Relaxed surfaces of NaLiN2Sn2 (Pmc21)

Miller indices refer to the conventional cell with roughly a = 3.3 Å, b = 5.7 Å, c = 10.5 Å. A slab's termination, or an adsorbate's site, needn't be the most stable one. Unless it was free, the lattice is the bulk crystal's, which may come from another functional.

A (001) slab (4 Li, 8 N, 4 Na and 8 Sn atoms), relaxed in r2SCAN+rVV10 with the first 8 atoms held:
24
Lattice="6.5551 0 0 3.281 5.6749 0 0 0 25.3741" pbc="T T F"
Na 1.684 0.971 12.687
Na 6.602 3.809 12.687
Li 5.024 1.008 13.078
Li 3.387 3.845 13.078
N 3.38 1.95 14.187
N 8.298 4.787 14.187
N 6.586 1.909 14.251
N 4.949 4.746 14.251
Na 3.203 1.848 7.444
Li 6.374 1.807 7.976
Li 4.755 4.614 7.976
N 1.48 0.854 8.752
N 6.351 3.664 8.828
N 4.828 0.938 8.902
N 3.229 3.71 8.902
Sn 8.083 2.799 9.884
Sn 6.469 5.596 9.884
Sn 9.691 5.591 10.014
Sn 4.783 2.76 10.129
Sn 3.331 0.041 15.288
Sn 1.703 2.863 15.288
Sn 0.075 0.043 15.38
Sn 4.985 2.876 15.446
Na 8.198 4.73 17.724

A (010) slab (4 Li, 8 N, 4 Na and 8 Sn atoms), relaxed in r2SCAN+rVV10:
24
Lattice="3.2758 0 0 0 10.5541 0 0 0 26.0133" pbc="T T F"
Sn 0 8.962 6.994
N 1.638 9.064 8.33
Li 1.638 5.038 8.627
N 0 4.036 9.228
Na 0 0.109 9.608
Sn 1.638 2.808 9.879
Sn 1.638 7.858 10.169
N 0 8.87 11.227
Na 0 5.169 11.274
N 1.638 3.531 12.044
Li 1.638 9.899 12.229
Sn 0 2.396 12.855
Sn 0 7.673 13.158
Li 1.638 4.622 13.784
N 1.638 8.808 13.969
Na 0 10.446 14.739
N 0 3.593 14.786
Sn 1.638 2.58 15.844
Sn 1.638 8.085 16.134
Na 0 5.386 16.405
N 0 9.313 16.785
Li 1.638 10.315 17.387
N 1.638 3.787 17.683
Sn 0 3.685 19.019

A (001) slab (2 Li, 4 N, 2 Na and 4 Sn atoms), relaxed in r2SCAN+rVV10 with the first 5 atoms held:
12
Lattice="3.2758 0 0 0 5.6779 0 0 0 22.7998" pbc="T T F"
N 1.638 4.697 8.974
Sn 1.638 2.771 10
Sn 0 5.597 10.113
Na 0 1.944 12.687
Li 1.638 4.855 13.078
Na 0 3.745 7.405
Li 1.638 0.839 7.961
N 0 1.779 8.84
N 1.638 0.988 14.133
N 0 3.913 14.062
Sn 1.638 2.924 15.241
Sn 0 0.08 15.291

A (011) slab (6 Li, 12 N, 6 Na and 12 Sn atoms), relaxed in r2SCAN+rVV10 with the first 17 atoms held:
36
Lattice="3.2758 0 0 0 11.9845 0 0 0 30.1196" pbc="T T F"
Li 1.638 10.097 12.41
Sn 0 7.633 12.709
Sn 1.638 1.811 12.787
N 0 3.242 13.147
Li 1.638 4.67 13.461
N 0 9.572 13.775
Na 0 11.821 14.789
Sn 1.638 9.084 15.168
Sn 0 3.063 15.352
N 1.638 4.492 15.605
Na 0 6.326 15.712
N 1.638 10.9 16.378
Li 1.638 0.802 17.41
Sn 0 10.323 17.709
Sn 1.638 4.501 17.787
N 0 5.932 18.147
Li 1.638 7.36 18.461
Sn 1.638 11.833 7.097
Li 1.638 7.776 7.614
N 0 0.986 8.05
Li 1.638 2.176 8.567
N 0 7.354 8.672
Sn 1.638 6.59 9.882
Na 0 9.324 9.951
Sn 0 0.531 10.218
N 1.638 1.93 10.579
Na 0 3.861 10.813
N 1.638 8.24 11.395
N 0 0.25 18.767
Na 0 2.502 19.304
Sn 1.638 11.954 20.275
Sn 0 5.936 20.433
N 1.638 7.22 20.528
Na 0 8.943 20.912
N 1.638 1.985 21.057
Sn 0 2.855 22.159

A (011) slab (6 Li, 12 N, 6 Na and 12 Sn atoms), relaxed in r2SCAN+rVV10 with the first 17 atoms held:
36
Lattice="3.2758 0 0 0 11.9845 0 0 0 30.1196" pbc="T T F"
Li 1.638 10.097 12.41
Sn 0 7.633 12.709
Sn 1.638 1.811 12.787
N 0 3.242 13.147
Li 1.638 4.67 13.461
N 0 9.572 13.775
Na 0 11.821 14.789
Sn 1.638 9.084 15.168
Sn 0 3.063 15.352
N 1.638 4.492 15.605
Na 0 6.326 15.712
N 1.638 10.9 16.378
Li 1.638 0.802 17.41
Sn 0 10.323 17.709
Sn 1.638 4.501 17.787
N 0 5.932 18.147
Li 1.638 7.36 18.461
Sn 1.638 11.731 7.18
Li 1.638 7.787 7.613
N 0 0.916 8.074
Li 1.638 2.121 8.568
N 0 7.353 8.67
Sn 1.638 6.585 9.876
Na 0 9.314 9.954
Sn 0 0.501 10.251
N 1.638 1.916 10.584
Na 0 3.846 10.806
N 1.638 8.233 11.396
N 0 0.249 18.772
Na 0 2.5 19.304
Sn 1.638 11.951 20.278
Sn 0 5.936 20.428
N 1.638 7.221 20.532
Na 0 8.945 20.909
N 1.638 1.982 21.06
Sn 0 2.858 22.156

A (111) slab (8 Li, 16 N, 8 Na and 16 Sn atoms), relaxed in r2SCAN+rVV10 with the first 18 atoms held:
48
Lattice="6.5551 0 0 1.6371 10.9289 0 0 0 25.5833" pbc="T T F"
Sn 1.582 6.843 11.222
Sn 4.848 6.953 11.245
N 1.743 0.178 11.485
N 4.949 0.251 11.462
N 6.456 5.55 11.828
N 3.25 5.602 11.885
Na 1.597 3.848 12.384
Li 4.812 4.235 12.451
Sn 6.617 0.992 12.657
Sn 3.351 1.099 12.693
Na 6.602 9.176 12.89
Li 3.387 9.545 13.027
Sn 6.5 6.106 13.962
Sn 3.211 6.216 13.985
N 1.743 10.371 14.225
N 4.949 10.444 14.202
N 4.819 4.814 14.569
N 1.613 4.865 14.625
Na 3.359 10.46 7.407
Li 6.609 10.779 7.825
Sn 6.496 7.031 7.989
Sn 3.222 7.083 8.076
N 6.581 0.539 8.681
N 3.385 0.46 8.772
N 1.547 6.212 9.105
N 4.893 6.246 9.128
Sn 1.692 1.487 9.624
Sn 4.998 1.593 9.693
Na 3.241 4.372 9.676
Li 6.397 4.791 9.909
Na 1.718 9.818 10.331
Li 4.988 10.292 10.473
Na 6.473 3.085 15.062
Li 3.228 3.6 15.143
Na 4.93 8.307 15.139
Li 1.763 8.589 15.243
Sn 1.706 0.062 15.639
Sn 6.615 10.925 15.58
N 6.632 9.04 16.623
N 3.298 9.087 16.663
Sn 1.596 5.327 16.849
Sn 4.889 5.239 16.866
N 3.209 3.981 17.159
N 6.558 4.007 17.263
Li 1.623 2.827 17.538
Na 4.865 2.44 17.882
Sn 1.68 8.413 17.935
Sn 4.963 8.478 17.949
